Relaxed structures: P4/mmm PdHg(110) on R-3 BaSnF6(11-20)

6 cells of PdHg(110) on 3 of BaSnF6(11-20), with [001] along [0001]; the film is strained by −1.4% and −3.5% in the plane and +3.4% along its normal. The learned potential PET-MAD placed the film on the substrate, for up to three pairs of terminations. DFT then relaxed up to 6 Å on each side of the interface, with the rest of the substrate held and the rest of the film rigid, and the same atoms of each slab alone.

The interface (15 Ba, 90 F, 36 Hg, 36 Pd and 15 Sn atoms), relaxed in r2SCAN+rVV10:
192
Lattice="3.6585 6.3382 0 -10.9806 6.3382 0 0 0 44.8" pbc="T T F"
F 0.851 2.129 6.722
F -5.25 8.467 6.722
F -0.37 8.467 6.722
F -6.449 3.863 7.03
F -1.569 3.863 7.03
F -7.67 10.201 7.03
F -3.837 4.99 7.709
F 1.042 4.99 7.709
F -5.059 11.329 7.709
Sn -3.077 3.184 8.072
Sn 1.802 3.184 8.072
Sn -4.299 9.522 8.072
Ba -6.084 6.325 8.295
Ba -1.204 6.325 8.295
Ba -7.305 12.664 8.295
F -2.262 1.412 8.51
F -8.363 7.75 8.51
F -3.484 7.75 8.51
F -4.569 2.666 9.281
F 0.311 2.666 9.281
F -5.79 9.004 9.281
F -2.153 4.037 9.633
F -8.254 10.375 9.633
F -3.374 10.375 9.633
F -9.478 5.479 10.392
F -4.598 5.479 10.392
F 0.281 5.479 10.392
F -0.87 0.502 10.813
F -6.971 6.84 10.813
F -2.091 6.84 10.813
F -9.217 8.132 11.464
F -4.337 8.132 11.464
F 0.543 8.132 11.464
Ba -0.621 3.169 11.829
Ba -6.721 9.507 11.829
Ba -1.842 9.507 11.829
Sn -8.54 6.334 11.909
Sn -3.66 6.334 11.909
Sn 1.22 6.334 11.909
F -2.982 4.525 12.309
F 1.898 4.525 12.309
F -4.203 10.863 12.309
F -5.235 5.825 12.981
F -0.356 5.825 12.981
F -6.456 12.163 12.981
F -1.488 0.873 13.396
F -7.589 7.211 13.396
F -2.71 7.211 13.396
F 0.878 2.297 14.052
F -5.223 8.635 14.052
F -0.343 8.635 14.052
F -6.356 3.682 14.467
F -1.476 3.682 14.467
F -7.577 10.02 14.467
F -8.609 4.983 15.139
F -3.729 4.983 15.139
F 1.15 4.983 15.139
Ba 0 0 15.554
Sn -3.05 3.169 15.554
Sn 1.829 3.169 15.554
Ba -6.101 6.338 15.554
Ba -1.221 6.338 15.554
Sn -4.272 9.507 15.554
F -8.472 7.694 15.969
F -3.593 7.694 15.969
F 1.287 7.694 15.969
F 0.255 2.656 16.641
F -5.846 8.994 16.641
F -0.966 8.994 16.641
F -6.979 4.042 17.056
F -2.099 4.042 17.056
F -8.2 10.38 17.056
F -4.613 5.466 17.712
F 0.267 5.466 17.712
F -5.834 11.804 17.712
F -0.866 0.513 18.127
F -6.967 6.851 18.127
F -2.087 6.851 18.127
F -3.119 1.814 18.799
F -9.22 8.152 18.799
F -4.34 8.152 18.799
Ba -5.487 3.175 19.244
Ba -0.608 3.173 19.238
Sn -8.543 6.344 19.2
Sn -3.662 6.344 19.199
Sn 1.218 6.344 19.199
Ba -6.706 9.511 19.244
F -7.866 4.544 19.637
F -2.987 4.544 19.633
F 1.894 4.544 19.64
F -10.104 5.837 20.304
F -5.225 5.843 20.301
F -0.344 5.844 20.302
F -7.594 7.196 20.714
F -2.72 7.199 20.715
F 2.162 7.193 20.715
F -3.969 2.317 21.412
F 0.908 2.299 21.4
F -5.186 8.644 21.426
F -6.408 3.698 21.79
F -1.515 3.687 21.772
F -7.629 10.024 21.787
F 1.059 4.947 22.561
F -3.813 4.965 22.56
F -5.051 11.29 22.58
Ba 3.63 6.342 22.843
Ba -6.11 6.358 22.837
Ba -1.228 6.369 22.834
Sn -3.028 3.172 22.942
Sn -9.15 9.487 22.937
Sn -4.256 9.503 22.96
F -2.305 1.36 23.333
F -8.408 7.685 23.337
F -3.505 7.706 23.356
F 0.284 2.513 23.964
F -5.776 8.861 24.024
F -0.898 8.888 24.001
F -6.937 4.183 24.342
F -2.036 4.18 24.312
F -8.197 10.474 24.349
Hg -4.267 5.326 26.532
Hg 1.211 6.391 26.505
Hg -7.944 7.441 26.537
Hg -0.613 3.195 26.623
Hg -2.446 8.47 26.591
Hg -6.101 10.611 26.595
Pd 0.297 0.551 26.927
Pd -3.372 2.668 26.942
Pd 2.12 3.748 26.939
Pd -7.007 4.823 26.918
Pd -1.508 5.865 26.931
Pd -5.203 7.937 26.915
Pd -1.523 1.622 28.944
Pd -5.192 3.738 28.939
Pd -7.014 9.019 28.935
Hg 1.228 2.149 28.976
Hg -2.454 4.268 28.969
Pd 0.296 4.792 28.95
Hg 3.035 5.322 28.984
Pd -8.85 5.848 28.958
Hg -6.107 6.376 28.981
Pd -3.359 6.904 28.953
Hg -0.607 7.431 28.992
Hg -4.272 9.546 28.956
Pd 0.306 0.569 31.135
Pd -3.357 2.684 31.142
Hg -0.615 3.206 31.137
Pd 2.13 3.734 31.144
Pd -7.022 4.786 31.136
Hg -4.278 5.321 31.139
Pd -1.532 5.843 31.138
Hg 1.217 6.378 31.141
Hg -7.929 7.433 31.139
Pd -5.186 7.966 31.132
Hg -2.444 8.49 31.139
Hg -6.106 10.6 31.138
Pd -1.527 1.623 33.336
Hg 1.217 2.151 33.338
Pd -5.187 3.735 33.336
Hg -2.443 4.263 33.338
Pd 0.302 4.792 33.336
Hg 3.046 5.32 33.338
Pd -8.847 5.848 33.336
Hg -6.103 6.376 33.338
Pd -3.358 6.904 33.336
Hg -0.614 7.433 33.338
Pd -7.018 9.017 33.336
Hg -4.274 9.545 33.338
Pd 0.305 0.565 35.545
Pd -3.355 2.678 35.545
Hg -0.611 3.206 35.525
Pd 2.135 3.734 35.545
Pd -7.015 4.791 35.545
Hg -4.271 5.319 35.525
Pd -1.526 5.847 35.545
Hg 1.218 6.375 35.525
Hg -7.932 7.432 35.525
Pd -5.186 7.96 35.545
Hg -2.442 8.488 35.525
Hg -6.102 10.601 35.525
Pd -1.525 1.621 37.597
Pd -5.185 3.734 37.597
Pd 0.304 4.791 37.597
Pd -8.846 5.847 37.597
Pd -3.356 6.903 37.597
Pd -7.016 9.016 37.597
Hg 1.219 2.148 37.984
Hg -2.442 4.261 37.984
Hg 3.048 5.317 37.984
Hg -6.102 6.374 37.984
Hg -0.612 7.43 37.984
Hg -4.273 9.543 37.984

The strained slab of P4/mmm PdHg(110) alone (36 Hg and 36 Pd atoms), relaxed in r2SCAN+rVV10:
72
Lattice="3.6585 6.3382 0 -10.9806 6.3382 0 0 0 25.6" pbc="T T F"
Hg -0.621 3.214 7.088
Hg -4.282 5.327 7.087
Hg 1.208 6.383 7.089
Hg -7.941 7.439 7.087
Hg -2.452 8.496 7.087
Hg -6.112 10.608 7.086
Pd 0.295 0.573 7.488
Pd -3.366 2.686 7.488
Pd 2.124 3.742 7.488
Pd -7.027 4.798 7.487
Pd -1.537 5.855 7.488
Pd -5.197 7.968 7.487
Pd -1.536 1.629 9.504
Hg 1.209 2.158 9.531
Pd -5.196 3.742 9.505
Hg -2.451 4.27 9.531
Pd 0.294 4.799 9.505
Hg 3.039 5.326 9.531
Pd -8.856 5.855 9.506
Hg -6.111 6.383 9.531
Pd -3.367 6.911 9.505
Hg -0.622 7.44 9.531
Pd -7.027 9.023 9.505
Hg -4.282 9.552 9.531
Pd 0.294 0.573 11.7
Pd -3.366 2.686 11.7
Hg -0.621 3.214 11.696
Pd 2.124 3.742 11.7
Pd -7.026 4.798 11.7
Hg -4.281 5.327 11.697
Pd -1.537 5.855 11.7
Hg 1.208 6.383 11.696
Hg -7.942 7.439 11.697
Pd -5.197 7.967 11.7
Hg -2.452 8.496 11.697
Hg -6.112 10.608 11.697
Pd -1.536 1.629 13.9
Hg 1.208 2.158 13.902
Pd -5.196 3.742 13.9
Hg -2.452 4.27 13.902
Pd 0.294 4.798 13.9
Hg 3.038 5.327 13.902
Pd -8.856 5.855 13.9
Hg -6.112 6.383 13.902
Pd -3.367 6.911 13.9
Hg -0.623 7.439 13.902
Pd -7.027 9.024 13.9
Hg -4.283 9.552 13.902
Pd 0.297 0.572 16.109
Pd -3.363 2.685 16.109
Hg -0.62 3.213 16.089
Pd 2.126 3.741 16.109
Pd -7.024 4.798 16.109
Hg -4.28 5.326 16.089
Pd -1.534 5.854 16.109
Hg 1.209 6.382 16.089
Hg -7.94 7.439 16.089
Pd -5.194 7.967 16.109
Hg -2.451 8.495 16.089
Hg -6.111 10.608 16.089
Pd -1.534 1.628 18.161
Pd -5.194 3.741 18.161
Pd 0.295 4.797 18.161
Pd -8.854 5.854 18.161
Pd -3.365 6.91 18.161
Pd -7.025 9.023 18.161
Hg 1.21 2.155 18.548
Hg -2.45 4.268 18.548
Hg 3.039 5.324 18.548
Hg -6.11 6.38 18.548
Hg -0.621 7.437 18.548
Hg -4.281 9.55 18.548
